Relaxed structures from a DFT study of cyclo[CH2CH2CHCHCH] adsorbed on Mo(321)

They can include metastable forms and reference structures, such as a clean host or a free molecule. Learned potentials proposed many of the starting structures, and made any amorphous part.

A slab (C5H7Mo66), relaxed in rev-vdW-DF2 with the first 30 atoms held:
78
Lattice="9.9571 0 0 -1.9914 11.1768 0 0 0 25" pbc="T T F"
Mo 0 0 6
Mo 7.966 1.863 6
Mo 5.974 3.726 6
Mo 3.983 5.588 6
Mo 1.991 7.451 6
Mo 0 9.314 6
Mo 2.987 0.532 6.841
Mo 0.996 2.395 6.841
Mo 8.961 4.258 6.841
Mo 6.97 6.121 6.841
Mo 4.978 7.983 6.841
Mo 2.987 9.846 6.841
Mo 5.974 1.065 7.683
Mo 3.983 2.927 7.683
Mo 1.991 4.79 7.683
Mo 0 6.653 7.683
Mo 7.966 8.516 7.683
Mo 5.974 10.379 7.683
Mo 8.961 1.597 8.525
Mo 6.97 3.46 8.525
Mo 4.978 5.322 8.525
Mo 2.987 7.185 8.525
Mo 0.996 9.048 8.525
Mo -0.996 10.911 8.525
Mo 3.983 0.266 9.366
Mo 1.991 2.129 9.366
Mo 0 3.992 9.366
Mo 7.966 5.854 9.366
Mo 5.974 7.717 9.366
Mo 3.983 9.58 9.366
Mo 6.995 0.794 10.212
Mo 4.997 2.657 10.21
Mo 3.01 4.513 10.211
Mo 1.008 6.388 10.226
Mo -0.972 8.234 10.226
Mo 6.992 10.105 10.225
Mo 0.031 10.604 11.049
Mo 0.044 1.305 11.076
Mo 8.01 3.168 11.07
Mo 6.016 5.033 11.067
Mo 4.018 6.899 11.063
Mo 2.021 8.762 11.076
Mo 3.025 1.831 11.909
Mo 1.036 3.692 11.9
Mo -0.961 5.57 11.91
Mo 7 7.426 11.882
Mo 5.014 9.297 11.893
Mo 3.034 11.151 11.905
Mo 2.041 6.058 12.744
Mo 7.974 9.83 12.74
Mo 7.986 0.529 12.781
Mo 6.001 2.384 12.76
Mo 4.023 4.237 12.766
Mo 0.024 7.985 12.855
Mo 0.962 1.098 13.485
Mo 8.945 2.937 13.5
Mo 6.966 4.828 13.496
Mo 4.961 6.666 13.483
Mo 2.96 8.478 13.506
Mo 0.98 10.413 13.564
Mo 3.974 1.607 14.227
Mo 1.961 3.443 14.242
Mo 0.044 5.274 14.234
Mo 5.91 9.04 14.195
Mo 3.994 10.929 14.213
Mo 7.93 7.137 14.262
C 1.072 8.603 15.004
C -0.007 7.525 15.272
H 2.097 8.202 15.337
H 0.547 6.641 15.739
C 0.679 9.86 15.697
H -1.475 10.24 15.95
H 7.854 8.045 16.082
C -0.969 8.142 16.306
H 1.471 10.286 16.325
C -0.658 9.656 16.408
H -0.877 7.613 17.267
H -0.592 9.964 17.464

A slab (C5H7Mo66), relaxed in rev-vdW-DF2 with the first 30 atoms held:
78
Lattice="9.9571 0 0 -1.9914 11.1768 0 0 0 25" pbc="T T F"
Mo 0 0 6
Mo 7.966 1.863 6
Mo 5.974 3.726 6
Mo 3.983 5.588 6
Mo 1.991 7.451 6
Mo 0 9.314 6
Mo 2.987 0.532 6.841
Mo 0.996 2.395 6.841
Mo 8.961 4.258 6.841
Mo 6.97 6.121 6.841
Mo 4.978 7.983 6.841
Mo 2.987 9.846 6.841
Mo 5.974 1.065 7.683
Mo 3.983 2.927 7.683
Mo 1.991 4.79 7.683
Mo 0 6.653 7.683
Mo 7.966 8.516 7.683
Mo 5.974 10.379 7.683
Mo 8.961 1.597 8.525
Mo 6.97 3.46 8.525
Mo 4.978 5.322 8.525
Mo 2.987 7.185 8.525
Mo 0.996 9.048 8.525
Mo -0.996 10.911 8.525
Mo 3.983 0.266 9.366
Mo 1.991 2.129 9.366
Mo 0 3.992 9.366
Mo 7.966 5.854 9.366
Mo 5.974 7.717 9.366
Mo 3.983 9.58 9.366
Mo 6.987 0.798 10.212
Mo 4.999 2.665 10.216
Mo 3.011 4.522 10.221
Mo 1.019 6.386 10.222
Mo -0.975 8.239 10.219
Mo 6.986 10.105 10.216
Mo 0.035 1.309 11.065
Mo 8.002 3.164 11.071
Mo 6.016 5.035 11.072
Mo 4.024 6.893 11.069
Mo 2.025 8.761 11.069
Mo 0.036 10.616 11.07
Mo 4.995 0.008 11.879
Mo 3.024 1.85 11.902
Mo 1.031 3.709 11.905
Mo -0.956 5.572 11.912
Mo 7.001 7.446 11.912
Mo 4.977 9.322 11.864
Mo 7.976 0.481 12.778
Mo 5.996 2.356 12.777
Mo 4.005 4.24 12.776
Mo 2.01 6.108 12.776
Mo 0.011 7.963 12.793
Mo 8.004 9.829 12.751
Mo 2.98 8.57 13.441
Mo 0.965 1.091 13.472
Mo 8.927 2.941 13.481
Mo 6.946 4.823 13.482
Mo 4.961 6.684 13.47
Mo 0.979 10.422 13.478
Mo 3.968 1.562 14.23
Mo 1.954 3.427 14.223
Mo -0.018 5.278 14.234
Mo 7.928 7.154 14.283
Mo 5.942 9.009 14.314
Mo 4.007 10.886 14.299
H -1.621 9.918 16.224
C 6.875 8.259 16.259
C 5.119 9.814 16.308
H 8.551 0.317 16.355
C 5.43 8.393 16.372
H 7.324 7.278 16.539
H 4.717 7.585 16.537
H 4.099 10.127 16.616
C 7.502 9.543 16.836
C 6.324 10.568 16.902
H 7.899 9.343 17.847
H 6.111 10.844 17.949

A slab (C5H7Mo66), relaxed in rev-vdW-DF2 with the first 30 atoms held:
78
Lattice="9.9571 0 0 -1.9914 11.1768 0 0 0 25" pbc="T T F"
Mo 0 0 6
Mo 7.966 1.863 6
Mo 5.974 3.726 6
Mo 3.983 5.588 6
Mo 1.991 7.451 6
Mo 0 9.314 6
Mo 2.987 0.532 6.841
Mo 0.996 2.395 6.841
Mo 8.961 4.258 6.841
Mo 6.97 6.121 6.841
Mo 4.978 7.983 6.841
Mo 2.987 9.846 6.841
Mo 5.974 1.065 7.683
Mo 3.983 2.927 7.683
Mo 1.991 4.79 7.683
Mo 0 6.653 7.683
Mo 7.966 8.516 7.683
Mo 5.974 10.379 7.683
Mo 8.961 1.597 8.525
Mo 6.97 3.46 8.525
Mo 4.978 5.322 8.525
Mo 2.987 7.185 8.525
Mo 0.996 9.048 8.525
Mo -0.996 10.911 8.525
Mo 3.983 0.266 9.366
Mo 1.991 2.129 9.366
Mo 0 3.992 9.366
Mo 7.966 5.854 9.366
Mo 5.974 7.717 9.366
Mo 3.983 9.58 9.366
Mo 6.987 0.798 10.212
Mo 4.999 2.665 10.216
Mo 3.011 4.521 10.221
Mo 1.019 6.386 10.223
Mo -0.974 8.239 10.219
Mo 6.986 10.105 10.216
Mo 0.035 1.309 11.065
Mo 8.002 3.163 11.071
Mo 6.016 5.035 11.072
Mo 4.024 6.893 11.069
Mo 2.025 8.761 11.069
Mo 0.036 10.616 11.07
Mo 4.995 0.008 11.879
Mo 3.024 1.849 11.902
Mo 1.03 3.709 11.906
Mo -0.956 5.571 11.912
Mo 7.001 7.445 11.912
Mo 4.978 9.322 11.865
Mo 7.976 0.481 12.779
Mo 5.996 2.355 12.777
Mo 4.005 4.239 12.777
Mo 2.009 6.107 12.776
Mo 0.011 7.963 12.793
Mo 8.005 9.829 12.751
Mo 2.979 8.569 13.441
Mo 0.964 1.09 13.473
Mo 8.927 2.941 13.481
Mo 6.945 4.822 13.482
Mo 4.96 6.683 13.47
Mo 0.979 10.422 13.478
Mo 3.967 1.562 14.23
Mo 1.954 3.426 14.223
Mo -0.019 5.278 14.234
Mo 7.926 7.153 14.282
Mo 5.94 9.01 14.313
Mo 4.005 10.886 14.299
C 6.857 8.238 16.257
C 5.106 9.797 16.306
H -1.632 9.891 16.253
H 8.543 0.295 16.38
C 5.411 8.373 16.36
H 7.302 7.252 16.53
H 4.696 7.566 16.518
H 4.084 10.109 16.61
C 7.483 9.513 16.853
C 6.308 10.542 16.916
H 7.868 9.302 17.865
H 6.087 10.81 17.964

A slab (C5H7Mo66), relaxed in rev-vdW-DF2 with the first 30 atoms held:
78
Lattice="9.9571 0 0 -1.9914 11.1768 0 0 0 25" pbc="T T F"
Mo 0 0 6
Mo 7.966 1.863 6
Mo 5.974 3.726 6
Mo 3.983 5.588 6
Mo 1.991 7.451 6
Mo 0 9.314 6
Mo 2.987 0.532 6.841
Mo 0.996 2.395 6.841
Mo 8.961 4.258 6.841
Mo 6.97 6.121 6.841
Mo 4.978 7.983 6.841
Mo 2.987 9.846 6.841
Mo 5.974 1.065 7.683
Mo 3.983 2.927 7.683
Mo 1.991 4.79 7.683
Mo 0 6.653 7.683
Mo 7.966 8.516 7.683
Mo 5.974 10.379 7.683
Mo 8.961 1.597 8.525
Mo 6.97 3.46 8.525
Mo 4.978 5.322 8.525
Mo 2.987 7.185 8.525
Mo 0.996 9.048 8.525
Mo -0.996 10.911 8.525
Mo 3.983 0.266 9.366
Mo 1.991 2.129 9.366
Mo 0 3.992 9.366
Mo 7.966 5.854 9.366
Mo 5.974 7.717 9.366
Mo 3.983 9.58 9.366
Mo 6.993 0.797 10.223
Mo 5 2.65 10.219
Mo 3.003 4.517 10.216
Mo 1.013 6.386 10.212
Mo -0.975 8.253 10.216
Mo 6.994 10.11 10.221
Mo 0.041 1.304 11.069
Mo 7.999 3.172 11.069
Mo 6.01 5.028 11.07
Mo 4.018 6.898 11.065
Mo 2.028 8.752 11.071
Mo 0.041 10.624 11.072
Mo 3.018 1.857 11.912
Mo 0.994 3.734 11.864
Mo -0.979 5.597 11.879
Mo 7.007 7.438 11.902
Mo 5.013 9.297 11.905
Mo 3.027 11.16 11.912
Mo 7.984 0.519 12.776
Mo 5.985 2.374 12.793
Mo 4.021 4.241 12.75
Mo 2.002 6.069 12.779
Mo 0.021 7.944 12.777
Mo 7.988 9.828 12.777
Mo 8.954 2.981 13.441
Mo 0.978 1.095 13.47
Mo 6.953 4.833 13.478
Mo 4.947 6.679 13.473
Mo 2.953 8.529 13.481
Mo 0.971 10.411 13.483
Mo 7.95 7.15 14.23
Mo 5.937 9.015 14.223
Mo 3.965 10.867 14.234
Mo 3.946 1.565 14.282
Mo 1.957 3.42 14.314
Mo 0.023 5.296 14.3
H 4.327 4.35 16.214
C 2.89 2.671 16.259
C 1.121 4.21 16.308
C 1.444 2.791 16.367
H 2.538 5.909 16.387
H 3.349 1.693 16.537
H 0.739 1.975 16.527
H 0.096 4.511 16.611
C 3.505 3.961 16.835
C 2.314 4.97 16.916
H 3.916 3.764 17.84
H 2.095 5.224 17.968

A slab (C5H7Mo66), relaxed in rev-vdW-DF2 with the first 30 atoms held:
78
Lattice="9.9571 0 0 -1.9914 11.1768 0 0 0 25" pbc="T T F"
Mo 0 0 6
Mo 7.966 1.863 6
Mo 5.974 3.726 6
Mo 3.983 5.588 6
Mo 1.991 7.451 6
Mo 0 9.314 6
Mo 2.987 0.532 6.841
Mo 0.996 2.395 6.841
Mo 8.961 4.258 6.841
Mo 6.97 6.121 6.841
Mo 4.978 7.983 6.841
Mo 2.987 9.846 6.841
Mo 5.974 1.065 7.683
Mo 3.983 2.927 7.683
Mo 1.991 4.79 7.683
Mo 0 6.653 7.683
Mo 7.966 8.516 7.683
Mo 5.974 10.379 7.683
Mo 8.961 1.597 8.525
Mo 6.97 3.46 8.525
Mo 4.978 5.322 8.525
Mo 2.987 7.185 8.525
Mo 0.996 9.048 8.525
Mo -0.996 10.911 8.525
Mo 3.983 0.266 9.366
Mo 1.991 2.129 9.366
Mo 0 3.992 9.366
Mo 7.966 5.854 9.366
Mo 5.974 7.717 9.366
Mo 3.983 9.58 9.366
Mo 6.991 0.797 10.219
Mo 5.004 2.658 10.212
Mo 3.008 4.521 10.22
Mo 1.02 6.38 10.217
Mo -0.975 8.248 10.212
Mo 6.989 10.101 10.22
Mo 4.021 6.895 11.05
Mo 0.033 1.308 11.069
Mo 7.995 3.186 11.088
Mo 6.013 5.034 11.083
Mo 2.036 8.758 11.068
Mo 0.037 10.629 11.065
Mo 3.027 1.834 11.895
Mo 1.03 3.694 11.899
Mo -0.942 5.566 11.897
Mo 6.996 7.434 11.89
Mo 5.016 9.29 11.913
Mo 3.035 11.167 11.899
Mo 3.987 4.229 12.736
Mo 0.059 7.99 12.745
Mo 7.991 0.501 12.783
Mo 5.996 2.396 12.781
Mo 2.003 6.103 12.766
Mo 7.983 9.84 12.783
Mo 2.979 8.575 13.448
Mo 0.957 1.074 13.492
Mo 8.935 2.959 13.489
Mo 4.945 6.623 13.532
Mo 0.968 10.414 13.484
Mo 6.933 4.841 13.64
Mo 3.949 1.559 14.218
Mo 1.971 3.409 14.207
Mo 0.009 5.292 14.208
Mo 7.946 7.2 14.194
Mo 3.977 10.902 14.23
Mo 5.991 9.044 14.309
H 3.919 6.855 15.207
C 5.713 5.417 15.557
H 5.467 4.383 15.825
C 7.058 5.935 15.905
C 4.68 6.453 16.002
C 6.91 7.417 16.155
H 4.98 8.609 16.335
H 7.707 5.338 16.556
C 5.457 7.627 16.615
H 3.939 5.996 16.678
H 7.666 7.848 16.828
H 5.405 7.616 17.719
